Relaxed point defects in In8Sc7CaTe16 (C2/m)

Each is one defect in a periodic cell, named by the atoms that it adds and removes. Nearby atoms may have rearranged, and its site needn't be the most stable one. Unless it was free, the lattice is the bulk crystal's, which may come from another functional.

One interstitial H atom (CaHIn8Sc7Te16), relaxed in r2SCAN+rVV10 with the lattice free:
33
Lattice="-4.8662 0.0047 7.6956 -7.2452 8.4441 0.0442 -14.6214 -0.1141 -0.0051" pbc="T T T"
Sc -14.536 4.151 0.03
Sc -14.507 8.382 0.05
In -7.272 8.402 0.11
Te -4.935 4.246 1.513
Te -8.502 2.089 1.573
Te -12.066 4.109 1.619
Te -15.763 6.273 1.653
Te -19.301 8.3 1.674
Te -12.022 8.371 1.692
Te -15.887 2.114 1.76
Te -8.473 6.284 2.123
In -13.276 1.981 3.743
In -6.071 2.099 3.756
In -17.167 4.234 3.817
Ca -17.069 -0.014 3.886
In -9.757 0.013 3.887
In -9.699 4.09 3.925
In -20.445 6.168 3.904
In -13.351 6.245 3.859
Te -14.69 3.957 5.816
Te -10.812 6.294 5.923
Te -7.341 0.011 5.966
Te -18.231 2.077 5.983
Te -21.821 4.073 6.042
Te -21.801 8.308 5.988
Te -10.992 2.114 6.108
Te -18.076 6.302 6.186
H -13.573 5.907 7.201
Sc -15.779 2.007 7.623
Sc -12.4 4.448 7.63
Sc -23.032 6.187 7.649
Sc -8.522 2.12 7.695
Sc -15.419 6.175 7.684
